Relaxed structures from a DFT study of the hcp Ru(0001) / 1 atomic plane of rock-salt TiN(001) / hcp Ru(0001) junction

They can include metastable forms and reference structures, such as a clean host or a free molecule. Learned potentials proposed many of the starting structures, and made any amorphous part.

The stack (N11Ru160Ti11), relaxed in r2SCAN under constraints:
182
Lattice="9.6549 0 0 2.9465 10.3986 0 0 0 35" pbc="T T F"
Ru 4.085 0.215 6.5
Ru 6.683 0.865 6.5
Ru 9.281 1.515 6.5
Ru 2.224 2.165 6.5
Ru 4.822 2.815 6.5
Ru 7.42 3.464 6.5
Ru 10.018 4.114 6.5
Ru 2.961 4.764 6.5
Ru 5.558 5.414 6.5
Ru 8.156 6.064 6.5
Ru 10.754 6.714 6.5
Ru 3.697 7.364 6.5
Ru 6.295 8.014 6.5
Ru 8.893 8.664 6.5
Ru 11.491 9.314 6.5
Ru 4.434 9.964 6.5
Ru 9.654 0.002 8.636
Ru 2.597 0.652 8.636
Ru 5.195 1.302 8.636
Ru 7.793 1.952 8.636
Ru 10.391 2.601 8.636
Ru 3.334 3.251 8.636
Ru 5.931 3.901 8.636
Ru 8.529 4.551 8.636
Ru 11.127 5.201 8.636
Ru 4.07 5.851 8.636
Ru 6.668 6.501 8.636
Ru 9.266 7.151 8.636
Ru 11.864 7.801 8.636
Ru 4.807 8.451 8.636
Ru 7.405 9.101 8.636
Ru 10.002 9.75 8.636
Ru 10.027 4.097 10.746
Ru 4.082 0.207 10.783
Ru 6.679 0.857 10.777
Ru 9.275 1.508 10.778
Ru 2.22 2.151 10.775
Ru 4.819 2.799 10.766
Ru 7.422 3.446 10.754
Ru 2.971 4.754 10.751
Ru 5.565 5.416 10.756
Ru 8.157 6.079 10.761
Ru 10.754 6.728 10.774
Ru 3.699 7.376 10.775
Ru 6.295 8.029 10.785
Ru 8.893 8.671 10.787
Ru 11.487 9.311 10.784
Ru 4.432 9.958 10.789
Ru 5.939 3.889 12.847
Ru 8.538 4.549 12.819
Ru 1.477 5.197 12.833
Ru 9.645 0.004 12.94
Ru 5.18 1.298 12.948
Ru 7.779 1.93 12.938
Ru 0.732 2.575 12.915
Ru 3.333 3.223 12.881
Ru 4.078 5.858 12.857
Ru 6.666 6.512 12.897
Ru 9.271 7.153 12.931
Ru 2.216 7.789 12.941
Ru 2.584 0.646 12.954
Ru 4.822 8.447 12.965
Ru 7.422 9.094 12.977
Ru 10.001 9.75 12.956
Ru 7.422 3.503 14.92
Ru 10.013 4.136 14.876
Ru 2.965 4.755 14.857
Ru 5.583 5.382 14.902
Ru 8.154 6.012 14.94
Ru 4.061 0.261 15.019
Ru 4.819 2.868 15.035
Ru 11.561 9.309 15.04
Ru 6.623 0.902 15.094
Ru 9.242 1.572 15.104
Ru 2.222 2.191 15.129
Ru 10.748 6.606 15.059
Ru 3.734 7.251 15.077
Ru 6.37 7.981 15.135
Ru 9 8.646 15.097
Ru 4.392 9.996 15.063
N 3.028 9.544 16.835
N 5.99 0.97 17.349
Ti 11.686 7.699 17.342
Ti 4.86 8.584 17.321
Ti 7.765 9.534 17.344
Ti 7.838 0.033 17.385
Ti 1.091 0.979 17.402
Ti 3.919 1.872 17.382
N 8.865 1.883 17.366
N 2.048 2.801 17.372
Ti 6.734 2.81 17.351
N 4.892 3.708 17.372
Ti 9.648 3.762 17.374
Ti 2.97 4.789 17.373
Ti 5.955 5.799 17.404
N 10.712 5.863 17.355
N 3.9 6.764 17.361
Ti 8.867 6.753 17.352
N 6.737 7.684 17.364
N 9.612 8.598 17.351
N 7.817 4.789 17.848
N 2.913 0.021 17.893
Ru 6.608 0.912 19.629
Ru 9.237 1.569 19.584
Ru 3.723 7.373 19.594
Ru 6.359 7.992 19.623
Ru 8.984 8.66 19.632
Ru 4.047 0.25 19.683
Ru 2.227 2.305 19.652
Ru 4.853 2.949 19.675
Ru 7.47 3.59 19.731
Ru 10.788 6.689 19.686
Ru 11.544 9.303 19.708
Ru 4.505 9.963 19.663
Ru 8.179 6.019 19.756
Ru 10.068 4.165 19.868
Ru 2.99 4.802 19.882
Ru 5.549 5.437 19.881
Ru 8.178 0.469 21.746
Ru 1.126 1.111 21.762
Ru 3.736 1.77 21.788
Ru 6.33 2.403 21.792
Ru 8.926 3.041 21.823
Ru 2.612 6.339 21.847
Ru 5.218 6.99 21.82
Ru 7.825 7.631 21.774
Ru 10.42 8.259 21.775
Ru 3.364 8.915 21.775
Ru 5.957 9.553 21.786
Ru 8.552 10.204 21.762
Ru 1.87 3.696 21.879
Ru 4.473 4.352 21.907
Ru 7.061 5.009 21.901
Ru 9.661 5.678 21.874
Ru 4.115 0.246 23.939
Ru 6.707 0.89 23.94
Ru 9.307 1.531 23.939
Ru 8.919 8.698 23.949
Ru 11.517 9.352 23.942
Ru 4.46 9.999 23.939
Ru 2.248 2.179 23.953
Ru 4.849 2.828 23.959
Ru 7.443 3.479 23.962
Ru 10.035 4.143 23.974
Ru 2.976 4.805 23.978
Ru 5.577 5.461 23.981
Ru 8.178 6.113 23.966
Ru 10.781 6.758 23.958
Ru 3.726 7.408 23.953
Ru 6.328 8.051 23.952
Ru 8.197 0.457 26.089
Ru 1.14 1.107 26.089
Ru 3.737 1.757 26.089
Ru 6.335 2.407 26.089
Ru 8.933 3.057 26.089
Ru 1.876 3.707 26.089
Ru 4.474 4.357 26.089
Ru 7.072 5.007 26.089
Ru 9.67 5.657 26.089
Ru 2.613 6.307 26.089
Ru 5.211 6.957 26.089
Ru 7.809 7.606 26.089
Ru 10.406 8.256 26.089
Ru 3.349 8.906 26.089
Ru 5.947 9.556 26.089
Ru 8.545 10.206 26.089
Ru 4.11 0.244 28.225
Ru 6.708 0.894 28.225
Ru 9.306 1.544 28.225
Ru 2.249 2.194 28.225
Ru 4.847 2.844 28.225
Ru 7.445 3.494 28.225
Ru 10.043 4.144 28.225
Ru 2.986 4.794 28.225
Ru 5.584 5.444 28.225
Ru 8.181 6.094 28.225
Ru 10.779 6.743 28.225
Ru 3.722 7.393 28.225
Ru 6.32 8.043 28.225
Ru 8.918 8.693 28.225
Ru 11.516 9.343 28.225
Ru 4.459 9.993 28.225

The stack (N11Ru160Ti11), relaxed in r2SCAN under constraints:
182
Lattice="9.6549 0 0 2.9465 10.3986 0 0 0 35" pbc="T T F"
Ru 4.085 0.215 6.5
Ru 6.683 0.865 6.5
Ru 9.281 1.515 6.5
Ru 2.224 2.165 6.5
Ru 4.822 2.815 6.5
Ru 7.42 3.464 6.5
Ru 10.018 4.114 6.5
Ru 2.961 4.764 6.5
Ru 5.558 5.414 6.5
Ru 8.156 6.064 6.5
Ru 10.754 6.714 6.5
Ru 3.697 7.364 6.5
Ru 6.295 8.014 6.5
Ru 8.893 8.664 6.5
Ru 11.491 9.314 6.5
Ru 4.434 9.964 6.5
Ru 9.654 0.002 8.636
Ru 2.597 0.652 8.636
Ru 5.195 1.302 8.636
Ru 7.793 1.952 8.636
Ru 10.391 2.601 8.636
Ru 3.334 3.251 8.636
Ru 5.931 3.901 8.636
Ru 8.529 4.551 8.636
Ru 11.127 5.201 8.636
Ru 4.07 5.851 8.636
Ru 6.668 6.501 8.636
Ru 9.266 7.151 8.636
Ru 11.864 7.801 8.636
Ru 4.807 8.451 8.636
Ru 7.405 9.101 8.636
Ru 10.002 9.75 8.636
Ru 3.698 7.352 10.747
Ru 8.895 8.661 10.735
Ru 4.447 9.965 10.747
Ru 4.088 0.221 10.766
Ru 6.689 0.874 10.775
Ru 9.281 1.527 10.779
Ru 2.222 2.177 10.785
Ru 4.821 2.827 10.794
Ru 7.42 3.464 10.778
Ru 10.012 4.119 10.802
Ru 2.961 4.751 10.775
Ru 5.549 5.394 10.777
Ru 8.163 6.044 10.764
Ru 10.746 6.696 10.756
Ru 6.288 8.011 10.758
Ru 11.497 9.317 10.754
Ru 6.669 6.491 12.828
Ru 11.855 7.791 12.817
Ru 7.407 9.088 12.841
Ru 10.021 9.738 12.85
Ru 2.608 0.656 12.889
Ru 5.194 1.317 12.914
Ru 4.073 5.85 12.939
Ru 9.252 7.136 12.893
Ru 4.783 8.424 12.889
Ru 2.963 10.389 12.864
Ru 7.783 1.96 12.954
Ru 10.385 2.609 12.974
Ru 3.332 3.24 12.988
Ru 5.932 3.893 12.997
Ru 8.527 4.55 13
Ru 1.488 5.194 12.962
Ru 4.47 9.952 14.937
Ru 4.096 0.158 14.953
Ru 6.686 0.808 14.978
Ru 9.27 1.458 14.976
Ru 5.573 5.462 15.038
Ru 8.153 6.131 15.031
Ru 10.706 6.744 14.968
Ru 6.274 7.989 14.961
Ru 8.87 8.689 14.985
Ru 11.517 9.345 15.012
Ru 2.157 2.084 15.085
Ru 4.782 2.76 15.126
Ru 10.069 4.166 15.118
Ru 3.016 4.791 15.069
Ru 3.665 7.391 15.084
Ru 7.443 3.423 15.154
N 11.694 7.857 16.351
N 6.657 6.562 16.481
N 8.518 10.069 16.742
N 1.718 1.612 17.35
Ti 3.539 0.681 17.377
Ti 6.508 1.619 17.361
N 4.622 2.514 17.358
Ti 9.412 2.512 17.365
Ti 2.684 3.406 17.364
N 7.484 3.477 17.365
Ti 5.49 4.306 17.376
N 10.339 4.383 17.379
Ti 8.522 5.217 17.368
N 3.625 5.251 17.434
Ti 1.885 6.128 17.413
Ti 4.917 7.145 17.391
Ti 7.586 8.3 17.372
Ti 10.352 9.201 17.394
Ti 3.625 10.254 17.362
N 8.406 0.619 17.875
N 5.561 9.126 17.877
N 9.28 7.337 18.256
Ru 4.862 2.783 19.623
Ru 7.488 3.532 19.581
Ru 10.145 4.172 19.59
Ru 3.113 4.86 19.648
Ru 9.342 1.518 19.735
Ru 2.256 2.152 19.668
Ru 5.656 5.551 19.715
Ru 8.222 6.203 19.693
Ru 10.817 6.839 19.69
Ru 6.305 8.064 19.669
Ru 11.618 9.376 19.734
Ru 4.604 9.968 19.739
Ru 4.222 0.237 19.809
Ru 6.796 0.874 19.763
Ru 3.756 7.4 19.763
Ru 8.983 8.736 19.753
Ru 3.413 3.297 21.741
Ru 8.626 4.615 21.719
Ru 1.557 5.255 21.742
Ru 2.695 0.708 21.837
Ru 5.295 1.362 21.795
Ru 7.889 2.035 21.788
Ru 0.824 2.669 21.763
Ru 6.015 3.95 21.75
Ru 4.165 5.899 21.814
Ru 6.762 6.543 21.828
Ru 2.278 7.861 21.821
Ru 0.1 0.053 21.875
Ru 9.346 7.2 21.905
Ru 4.883 8.491 21.87
Ru 7.494 9.138 21.873
Ru 10.109 9.799 21.875
Ru 9.374 1.585 23.948
Ru 2.314 2.231 23.941
Ru 4.908 2.878 23.938
Ru 7.508 3.534 23.925
Ru 10.103 4.169 23.949
Ru 3.039 4.814 23.931
Ru 5.644 5.455 23.946
Ru 4.184 0.278 23.964
Ru 6.773 0.933 23.95
Ru 8.239 6.1 23.962
Ru 10.849 6.755 23.964
Ru 3.778 7.407 23.961
Ru 6.377 8.061 23.969
Ru 8.984 8.724 23.971
Ru 11.589 9.37 23.984
Ru 4.53 10.022 23.964
Ru 0.088 0.06 26.087
Ru 2.686 0.71 26.087
Ru 5.284 1.36 26.087
Ru 7.882 2.01 26.087
Ru 0.825 2.659 26.087
Ru 3.423 3.309 26.087
Ru 6.021 3.959 26.087
Ru 8.619 4.609 26.087
Ru 1.561 5.259 26.087
Ru 4.159 5.909 26.087
Ru 6.757 6.559 26.087
Ru 9.355 7.209 26.087
Ru 2.298 7.859 26.087
Ru 4.896 8.509 26.087
Ru 7.494 9.159 26.087
Ru 10.092 9.808 26.087
Ru 4.175 0.273 28.224
Ru 6.772 0.923 28.224
Ru 9.37 1.573 28.224
Ru 2.313 2.223 28.224
Ru 4.911 2.873 28.224
Ru 7.509 3.522 28.224
Ru 10.107 4.172 28.224
Ru 3.05 4.822 28.224
Ru 5.648 5.472 28.224
Ru 8.246 6.122 28.224
Ru 10.844 6.772 28.224
Ru 3.786 7.422 28.224
Ru 6.384 8.072 28.224
Ru 8.982 8.722 28.224
Ru 11.58 9.372 28.224
Ru 4.523 10.022 28.224

The stack (N11Ru159Ti11), relaxed in r2SCAN under constraints:
181
Lattice="9.6549 0 0 2.9465 10.3986 0 0 0 35" pbc="T T F"
Ru 4.085 0.215 6.5
Ru 6.683 0.865 6.5
Ru 9.281 1.515 6.5
Ru 2.224 2.165 6.5
Ru 4.822 2.815 6.5
Ru 7.42 3.464 6.5
Ru 10.018 4.114 6.5
Ru 2.961 4.764 6.5
Ru 5.558 5.414 6.5
Ru 8.156 6.064 6.5
Ru 10.754 6.714 6.5
Ru 3.697 7.364 6.5
Ru 6.295 8.014 6.5
Ru 8.893 8.664 6.5
Ru 11.491 9.314 6.5
Ru 4.434 9.964 6.5
Ru 9.654 0.002 8.636
Ru 2.597 0.652 8.636
Ru 5.195 1.302 8.636
Ru 7.793 1.952 8.636
Ru 10.391 2.601 8.636
Ru 3.334 3.251 8.636
Ru 5.931 3.901 8.636
Ru 8.529 4.551 8.636
Ru 11.127 5.201 8.636
Ru 4.07 5.851 8.636
Ru 6.668 6.501 8.636
Ru 9.266 7.151 8.636
Ru 11.864 7.801 8.636
Ru 4.807 8.451 8.636
Ru 7.405 9.101 8.636
Ru 10.002 9.75 8.636
Ru 4.091 0.196 10.761
Ru 6.69 0.852 10.758
Ru 9.29 1.498 10.755
Ru 2.221 2.159 10.754
Ru 4.821 2.819 10.755
Ru 7.421 3.468 10.764
Ru 10.021 4.114 10.763
Ru 2.962 4.781 10.772
Ru 5.568 5.419 10.777
Ru 8.156 6.063 10.787
Ru 10.749 6.713 10.78
Ru 3.697 7.357 10.78
Ru 6.292 8.008 10.78
Ru 8.895 8.663 10.787
Ru 11.488 9.314 10.781
Ru 4.419 9.953 10.777
Ru 5.195 1.302 12.849
Ru 7.841 1.941 12.833
Ru 3.322 3.273 12.844
Ru 9.629 0.034 12.921
Ru 2.606 0.62 12.862
Ru 10.346 2.577 12.865
Ru 5.919 3.904 12.9
Ru 8.55 4.549 12.912
Ru 1.49 5.195 12.917
Ru 4.097 5.837 12.943
Ru 9.26 7.156 12.94
Ru 11.856 7.8 12.925
Ru 4.79 8.438 12.928
Ru 7.39 9.08 12.937
Ru 6.68 6.495 12.971
Ru 9.997 9.748 12.958
Ru 2.228 2.125 14.849
Ru 4.704 2.76 14.928
Ru 4.115 0.246 14.962
Ru 6.684 0.968 14.953
Ru 7.447 3.401 14.951
Ru 10.037 4.001 15.035
Ru 10.772 6.711 14.979
Ru 3.668 7.389 14.985
Ru 4.432 10.031 15.036
Ru 3.007 4.75 15.114
Ru 5.673 5.344 15.095
Ru 8.251 6.039 15.052
Ru 6.202 8.037 15.068
Ru 8.831 8.684 15.088
Ru 11.457 9.301 15.109
N 7.419 2.177 16.654
Ti 9.295 1.191 16.945
N 10.124 3.309 17.145
N 1.527 0.306 17.195
Ti 5.699 3.146 17.219
Ti 6.491 0.148 17.288
Ti 2.269 2.532 17.322
Ti 8.322 4.197 17.328
N 3.237 4.301 17.306
N 6.204 5.11 17.311
Ti 11.046 5.242 17.327
Ti 4.296 6.028 17.32
N 9.081 6.038 17.299
Ti 7.274 6.965 17.338
Ti 10.255 7.851 17.309
N 5.507 7.968 17.307
Ti 3.515 8.8 17.313
N 8.43 8.828 17.316
N 11.323 9.732 17.27
Ti 6.298 9.756 17.304
N 2.478 7.004 17.856
N 5.274 1.377 18.391
Ru 4.091 0.25 19.643
Ru 3.042 4.705 19.605
Ru 5.677 5.376 19.561
Ru 8.276 6.064 19.626
Ru 3.676 7.385 19.64
Ru 6.248 8.062 19.61
Ru 8.882 8.668 19.577
Ru 11.49 9.413 19.574
Ru 4.445 10.049 19.61
Ru 9.295 1.57 19.728
Ru 4.835 2.822 19.721
Ru 7.483 3.474 19.743
Ru 10.057 4.07 19.656
Ru 10.838 6.76 19.65
Ru 6.728 0.937 19.766
Ru 2.242 2.161 19.799
Ru 0.02 0.024 21.749
Ru 1.517 5.221 21.747
Ru 4.123 5.868 21.725
Ru 6.708 6.521 21.693
Ru 9.298 7.177 21.726
Ru 2.233 7.839 21.744
Ru 4.821 8.481 21.732
Ru 7.42 9.114 21.712
Ru 10.015 9.754 21.739
Ru 2.64 0.651 21.802
Ru 7.835 1.978 21.833
Ru 0.759 2.618 21.832
Ru 3.363 3.284 21.794
Ru 5.957 3.934 21.781
Ru 8.574 4.579 21.78
Ru 5.221 1.324 21.877
Ru 4.112 0.22 23.923
Ru 6.718 0.876 23.929
Ru 9.315 1.528 23.923
Ru 2.258 2.186 23.934
Ru 4.851 2.849 23.922
Ru 7.451 3.502 23.929
Ru 10.053 4.151 23.91
Ru 2.997 4.802 23.901
Ru 5.59 5.451 23.893
Ru 8.185 6.1 23.897
Ru 10.782 6.742 23.898
Ru 3.729 7.386 23.891
Ru 6.323 8.034 23.887
Ru 8.919 8.682 23.914
Ru 11.513 9.342 23.897
Ru 4.456 9.979 23.901
Ru 0.03 0.029 26.042
Ru 2.628 0.679 26.042
Ru 5.225 1.329 26.042
Ru 7.823 1.979 26.042
Ru 0.766 2.629 26.042
Ru 3.364 3.279 26.042
Ru 5.962 3.929 26.042
Ru 8.56 4.579 26.042
Ru 1.503 5.229 26.042
Ru 4.101 5.879 26.042
Ru 6.699 6.528 26.042
Ru 9.297 7.178 26.042
Ru 2.24 7.828 26.042
Ru 4.837 8.478 26.042
Ru 7.435 9.128 26.042
Ru 10.033 9.778 26.042
Ru 4.116 0.242 28.179
Ru 6.714 0.892 28.179
Ru 9.312 1.542 28.179
Ru 2.255 2.192 28.179
Ru 4.853 2.842 28.179
Ru 7.45 3.492 28.179
Ru 10.048 4.142 28.179
Ru 2.991 4.792 28.179
Ru 5.589 5.442 28.179
Ru 8.187 6.092 28.179
Ru 10.785 6.742 28.179
Ru 3.728 7.391 28.179
Ru 6.326 8.041 28.179
Ru 8.924 8.691 28.179
Ru 11.522 9.341 28.179
Ru 4.465 9.991 28.179

The stack (N11Ru159Ti11), relaxed in r2SCAN under constraints:
181
Lattice="9.6549 0 0 2.9465 10.3986 0 0 0 35" pbc="T T F"
Ru 4.085 0.215 6.5
Ru 6.683 0.865 6.5
Ru 9.281 1.515 6.5
Ru 2.224 2.165 6.5
Ru 4.822 2.815 6.5
Ru 7.42 3.464 6.5
Ru 10.018 4.114 6.5
Ru 2.961 4.764 6.5
Ru 5.558 5.414 6.5
Ru 8.156 6.064 6.5
Ru 10.754 6.714 6.5
Ru 3.697 7.364 6.5
Ru 6.295 8.014 6.5
Ru 8.893 8.664 6.5
Ru 11.491 9.314 6.5
Ru 4.434 9.964 6.5
Ru 9.654 0.002 8.636
Ru 2.597 0.652 8.636
Ru 5.195 1.302 8.636
Ru 7.793 1.952 8.636
Ru 10.391 2.601 8.636
Ru 3.334 3.251 8.636
Ru 5.931 3.901 8.636
Ru 8.529 4.551 8.636
Ru 11.127 5.201 8.636
Ru 4.07 5.851 8.636
Ru 6.668 6.501 8.636
Ru 9.266 7.151 8.636
Ru 11.864 7.801 8.636
Ru 4.807 8.451 8.636
Ru 7.405 9.101 8.636
Ru 10.002 9.75 8.636
Ru 9.285 1.504 10.749
Ru 4.822 2.81 10.748
Ru 10.029 4.12 10.748
Ru 4.089 0.193 10.767
Ru 6.677 0.847 10.752
Ru 2.215 2.153 10.76
Ru 7.429 3.476 10.754
Ru 2.96 4.776 10.763
Ru 5.565 5.424 10.777
Ru 8.157 6.073 10.788
Ru 10.753 6.721 10.78
Ru 3.696 7.372 10.786
Ru 6.296 8.016 10.795
Ru 8.887 8.666 10.8
Ru 11.487 9.295 10.766
Ru 4.432 9.945 10.778
Ru 7.781 1.95 12.809
Ru 3.324 3.238 12.826
Ru 2.611 0.641 12.875
Ru 5.177 1.288 12.886
Ru 10.376 2.581 12.872
Ru 5.952 3.892 12.858
Ru 8.558 4.543 12.894
Ru 1.476 5.209 12.907
Ru 4.07 5.863 12.919
Ru 10.015 9.741 12.948
Ru 2.946 10.39 12.897
Ru 6.664 6.511 12.963
Ru 9.265 7.167 12.972
Ru 11.859 7.785 12.992
Ru 4.808 8.437 12.972
Ru 7.403 9.097 12.996
Ru 6.648 0.906 14.947
Ru 4.079 0.271 15.031
Ru 9.262 1.509 14.982
Ru 2.193 2.089 14.959
Ru 4.78 2.813 14.972
Ru 7.46 3.496 15.011
Ru 10.125 4.068 15.014
Ru 3.017 4.712 14.96
Ru 5.582 5.363 14.974
Ru 8.144 6.027 15.003
Ru 4.437 10.032 14.976
Ru 10.69 6.665 15.089
Ru 3.666 7.321 15.115
Ru 8.904 8.763 15.122
Ru 11.548 9.337 15.07
Ru 6.328 8.012 15.186
N 7.7 1.996 16.326
N 4.366 4.217 16.675
Ti 3.291 2.521 17.332
Ti 6.153 3.172 17.299
N 1.226 3.432 17.322
Ti 9.058 4.543 17.313
Ti 2.269 5.243 17.342
Ti 5.241 6.159 17.332
N 3.481 7.096 17.32
Ti 8.246 7.271 17.32
Ti 4.393 8.944 17.33
Ti 7.351 0.278 17.408
Ti 0.686 1.377 17.398
N 10.163 6.255 17.371
N 6.303 7.994 17.396
Ti 11.221 7.985 17.351
N 9.145 8.993 17.403
N 12.111 9.848 17.368
Ti 7.276 10.061 17.776
N 2.425 0.578 17.976
N 5.318 1.444 18.058
N 7.132 4.799 18.159
Ru 6.338 7.883 19.546
Ru 10.225 3.864 19.557
Ru 8.177 5.93 19.647
Ru 10.714 6.54 19.574
Ru 3.704 7.208 19.553
Ru 8.987 8.599 19.592
Ru 11.628 9.286 19.611
Ru 6.672 0.82 19.732
Ru 9.223 1.392 19.738
Ru 2.331 1.944 19.726
Ru 4.858 2.676 19.669
Ru 7.536 3.377 19.672
Ru 3.066 4.596 19.699
Ru 5.634 5.224 19.676
Ru 4.56 9.922 19.707
Ru 1.535 5.073 21.716
Ru 4.121 5.739 21.739
Ru 6.726 6.391 21.733
Ru 9.328 7.03 21.719
Ru 2.26 7.668 21.688
Ru 4.866 8.309 21.686
Ru 7.458 9.01 21.705
Ru 10.07 9.624 21.723
Ru 2.708 0.499 21.833
Ru 5.208 1.155 21.838
Ru 7.841 1.832 21.826
Ru 0.78 2.464 21.79
Ru 3.398 3.118 21.804
Ru 6 3.768 21.802
Ru 8.631 4.414 21.791
Ru 3.012 10.275 21.78
Ru 4.152 0.063 23.913
Ru 6.74 0.729 23.91
Ru 9.341 1.381 23.916
Ru 2.281 2.034 23.915
Ru 4.883 2.689 23.915
Ru 7.488 3.346 23.916
Ru 10.096 3.992 23.899
Ru 3.02 4.644 23.895
Ru 5.616 5.297 23.884
Ru 8.222 5.948 23.881
Ru 10.815 6.595 23.883
Ru 3.757 7.244 23.882
Ru 6.355 7.892 23.886
Ru 8.947 8.534 23.884
Ru 11.548 9.177 23.879
Ru 4.496 9.819 23.905
Ru 2.658 0.525 26.03
Ru 5.256 1.175 26.03
Ru 7.854 1.825 26.03
Ru 0.797 2.475 26.03
Ru 3.395 3.125 26.03
Ru 5.992 3.775 26.03
Ru 8.59 4.425 26.03
Ru 1.533 5.075 26.03
Ru 4.131 5.725 26.03
Ru 6.729 6.374 26.03
Ru 9.327 7.024 26.03
Ru 2.27 7.674 26.03
Ru 4.868 8.324 26.03
Ru 7.466 8.974 26.03
Ru 10.064 9.624 26.03
Ru 3.007 10.274 26.03
Ru 4.146 0.088 28.166
Ru 6.744 0.738 28.166
Ru 9.342 1.388 28.166
Ru 2.285 2.038 28.166
Ru 4.883 2.688 28.166
Ru 7.481 3.338 28.166
Ru 10.079 3.988 28.166
Ru 3.022 4.638 28.166
Ru 5.62 5.288 28.166
Ru 8.217 5.938 28.166
Ru 10.815 6.588 28.166
Ru 3.758 7.237 28.166
Ru 6.356 7.887 28.166
Ru 8.954 8.537 28.166
Ru 11.552 9.187 28.166
Ru 4.495 9.837 28.166

The stack (N11Ru158Ti11), relaxed in r2SCAN under constraints:
180
Lattice="9.6549 0 0 2.9465 10.3986 0 0 0 35" pbc="T T F"
Ru 8.416 0.581 6.5
Ru 1.359 1.231 6.5
Ru 3.957 1.881 6.5
Ru 6.555 2.531 6.5
Ru 9.153 3.181 6.5
Ru 2.096 3.831 6.5
Ru 4.694 4.481 6.5
Ru 7.292 5.131 6.5
Ru 9.89 5.781 6.5
Ru 2.833 6.43 6.5
Ru 5.43 7.08 6.5
Ru 8.028 7.73 6.5
Ru 10.626 8.38 6.5
Ru 3.569 9.03 6.5
Ru 6.167 9.68 6.5
Ru 8.765 10.33 6.5
Ru 4.33 0.368 8.636
Ru 6.928 1.018 8.636
Ru 9.526 1.668 8.636
Ru 2.469 2.318 8.636
Ru 5.067 2.968 8.636
Ru 7.665 3.618 8.636
Ru 10.262 4.268 8.636
Ru 3.205 4.918 8.636
Ru 5.803 5.567 8.636
Ru 8.401 6.217 8.636
Ru 10.999 6.867 8.636
Ru 3.942 7.517 8.636
Ru 6.54 8.167 8.636
Ru 9.138 8.817 8.636
Ru 11.736 9.467 8.636
Ru 4.679 10.117 8.636
Ru 10.625 8.384 10.748
Ru 8.413 0.593 10.779
Ru 1.362 1.241 10.79
Ru 3.952 1.888 10.789
Ru 6.556 2.537 10.801
Ru 9.149 3.184 10.791
Ru 2.086 3.818 10.781
Ru 4.691 4.464 10.775
Ru 7.293 5.114 10.762
Ru 9.892 5.757 10.755
Ru 2.828 6.419 10.755
Ru 5.421 7.07 10.753
Ru 8.034 7.728 10.752
Ru 3.575 9.038 10.752
Ru 6.18 9.684 10.762
Ru 8.768 10.336 10.78
Ru 8.448 6.206 12.839
Ru 10.947 6.854 12.826
Ru 6.54 8.133 12.84
Ru 4.351 0.377 12.937
Ru 6.917 1.026 12.948
Ru 9.52 1.672 12.949
Ru 3.21 4.899 12.913
Ru 5.807 5.557 12.873
Ru 3.926 7.514 12.85
Ru 9.141 8.821 12.889
Ru 11.748 9.469 12.854
Ru 4.707 10.116 12.882
Ru 2.464 2.305 12.983
Ru 5.055 2.958 12.975
Ru 7.66 3.621 13.004
Ru 10.258 4.301 12.953
Ru 2.722 6.444 14.913
Ru 6.262 9.596 14.92
Ru 8.401 0.519 14.959
Ru 4.716 4.568 14.987
Ru 7.33 5.251 14.974
Ru 5.285 7.05 14.991
Ru 8.063 7.703 14.989
Ru 10.645 8.392 15.002
Ru 3.679 9.005 14.969
Ru 1.284 1.186 15.053
Ru 3.882 1.787 15.132
Ru 9.153 3.188 15.092
Ru 2.145 3.862 15.071
Ru 8.777 10.291 15.05
Ru 6.515 2.503 15.167
N 8.268 6.328 16.633
N 11.237 7.223 16.651
N 4.536 8.138 16.781
Ti 10.326 5.342 16.98
N 9.27 3.423 17.246
N 0.649 0.662 17.265
N 3.586 1.556 17.34
Ti 8.363 1.559 17.327
Ti 1.571 2.542 17.327
Ti 4.512 3.401 17.28
Ti 7.391 4.331 17.263
N 2.5 4.382 17.252
Ti 3.693 6.221 17.324
Ti 6.499 7.247 17.319
Ti 9.299 8.119 17.311
Ti 12.11 9.078 17.339
Ti 5.352 10.12 17.289
N 6.432 2.468 17.361
Ti 5.406 0.542 17.664
N 5.515 5.311 17.782
N 7.364 9.059 17.978
N 10.314 9.924 17.968
Ru 1.171 1.216 19.544
Ru 3.781 1.947 19.508
Ru 6.452 2.627 19.509
Ru 9.092 3.325 19.462
Ru 2.069 4.036 19.496
Ru 8.231 0.58 19.643
Ru 4.624 4.624 19.613
Ru 7.157 5.27 19.639
Ru 9.77 5.923 19.563
Ru 2.639 6.623 19.637
Ru 7.897 7.823 19.615
Ru 10.479 8.526 19.631
Ru 5.25 7.169 19.71
Ru 3.542 9.128 19.682
Ru 6.114 9.715 19.662
Ru 5.32 1.5 21.644
Ru 7.923 2.201 21.619
Ru 0.87 2.843 21.621
Ru 8.666 4.783 21.648
Ru 0.12 0.242 21.724
Ru 2.717 0.899 21.653
Ru 3.449 3.481 21.657
Ru 6.057 4.12 21.677
Ru 1.573 5.426 21.687
Ru 9.392 7.384 21.722
Ru 4.157 6.089 21.76
Ru 6.787 6.735 21.761
Ru 2.341 8.054 21.758
Ru 4.954 8.678 21.759
Ru 7.578 9.358 21.775
Ru 10.081 10.001 21.773
Ru 8.289 0.689 23.843
Ru 1.237 1.333 23.818
Ru 3.839 1.975 23.829
Ru 6.432 2.613 23.825
Ru 9.028 3.267 23.813
Ru 1.971 3.91 23.824
Ru 4.565 4.555 23.828
Ru 7.171 5.206 23.832
Ru 9.756 5.866 23.834
Ru 2.687 6.518 23.847
Ru 6.044 9.784 23.849
Ru 5.688 0.047 23.853
Ru 5.3 7.164 23.868
Ru 7.904 7.82 23.856
Ru 10.495 8.475 23.858
Ru 3.448 9.131 23.858
Ru 0.123 0.234 25.974
Ru 2.72 0.884 25.974
Ru 5.318 1.533 25.974
Ru 7.916 2.183 25.974
Ru 0.859 2.833 25.974
Ru 3.457 3.483 25.974
Ru 6.055 4.133 25.974
Ru 8.653 4.783 25.974
Ru 1.596 5.433 25.974
Ru 4.194 6.083 25.974
Ru 6.792 6.733 25.974
Ru 9.389 7.383 25.974
Ru 2.332 8.033 25.974
Ru 4.93 8.682 25.974
Ru 7.528 9.332 25.974
Ru 10.126 9.982 25.974
Ru 5.691 0.021 28.11
Ru 8.289 0.67 28.11
Ru 1.232 1.32 28.11
Ru 3.83 1.97 28.11
Ru 6.428 2.62 28.11
Ru 9.026 3.27 28.11
Ru 1.969 3.92 28.11
Ru 4.567 4.57 28.11
Ru 7.164 5.22 28.11
Ru 9.762 5.87 28.11
Ru 2.705 6.52 28.11
Ru 5.303 7.17 28.11
Ru 7.901 7.819 28.11
Ru 10.499 8.469 28.11
Ru 3.442 9.119 28.11
Ru 6.04 9.769 28.11
